Relaxed crystal structures

Y2AlSe (Cmcm), relaxed in r2SCAN:
{"group": "Cmcm", "cell": {"a": 4.271, "b": 22.517, "c": 4.099}, "sites": [["Y", "4c", 0, 0.0669, 0.25], ["Y", "4c", 0, 0.3213, 0.25], ["Al", "4c", 0, 0.4619, 0.25], ["Se", "4c", 0, 0.1932, 0.25]]}

LiAlSe2 (I-42d), relaxed in r2SCAN:
{"group": "I-42d", "cell": {"a": 5.872, "c": 10.769}, "sites": [["Li", "4a", 0, 0, 0], ["Al", "4b", 0, 0, 0.5], ["Se", "8d", 0.2735, 0.25, 0.125]]}

Al5As3Se3 (Pmm2), relaxed in r2SCAN:
{"group": "Pmm2", "cell": {"a": 3.951, "b": 11.841, "c": 5.663}, "sites": [["Al", "1a", 0, 0, 0], ["Al", "2g", 0, 0.3418, 0.01], ["Al", "2h", 0.5, 0.1692, 0.5038], ["As", "1c", 0.5, 0, 0.255], ["As", "2g", 0, 0.1722, 0.7573], ["Se", "1b", 0, 0.5, 0.768], ["Se", "2h", 0.5, 0.3404, 0.2706]]}

Al5As3Se3 (Cm), relaxed in r2SCAN:
{"group": "Cm", "cell": {"a": 6.835, "b": 11.877, "c": 6.863, "beta": 109.59}, "sites": [["Al", "4b", 0, 0.3404, 0], ["Al", "2a", 0.4958, 0, 0.5312], ["Al", "4b", 0.4952, 0.3336, 0.5167], ["As", "4b", 0.1144, 0.3336, 0.3826], ["As", "2a", 0.6561, 0, 0.8986], ["Se", "2a", 0.1145, 0, 0.3823], ["Se", "4b", 0.6196, 0.3364, 0.8915]]}

Al2TeSe2 (I41md), relaxed in r2SCAN:
{"group": "I4_1md", "cell": {"a": 7.323, "c": 10.796}, "sites": [["Al", "8b", 0, 0.221, 0], ["Te", "4a", 0, 0, 0.6055], ["Se", "8b", 0, 0.2523, 0.2228]]}

Al2TeSe2 (Cc), relaxed in r2SCAN:
{"group": "Cc", "cell": {"a": 12.133, "b": 7.084, "c": 7.446, "beta": 120.6}, "sites": [["Al", "4a", 0.125, 0.0829, 0.375], ["Al", "4a", 0.4619, 0.07, 0.3939], ["Se", "4a", -0.0009, 0.0921, -0.0066], ["Se", "4a", 0.3301, 0.0823, 0.012], ["Te", "4a", 0.6761, 0.0962, 0.0475]]}
